Relaxed crystal structures

URuB4 (Cmmm), relaxed in PBE:
{"group": "Cmmm", "cell": {"a": 7.312, "b": 9.394, "c": 3.525}, "sites": [["U", "4i", 0, 0.1998, 0], ["Ru", "4g", 0.3147, 0, 0], ["B", "4h", 0.1204, 0, 0.5], ["B", "4j", 0, 0.4072, 0.5], ["B", "8q", 0.2248, 0.3405, 0.5]]}

UMnB4 (Cmmm), relaxed in PBE:
{"group": "Cmmm", "cell": {"a": 7.178, "b": 9.227, "c": 3.428}, "sites": [["U", "4i", 0, 0.1991, 0], ["Mn", "4g", 0.3183, 0, 0], ["B", "4h", 0.1247, 0, 0.5], ["B", "4j", 0, 0.4088, 0.5], ["B", "8q", 0.224, 0.3432, 0.5]]}
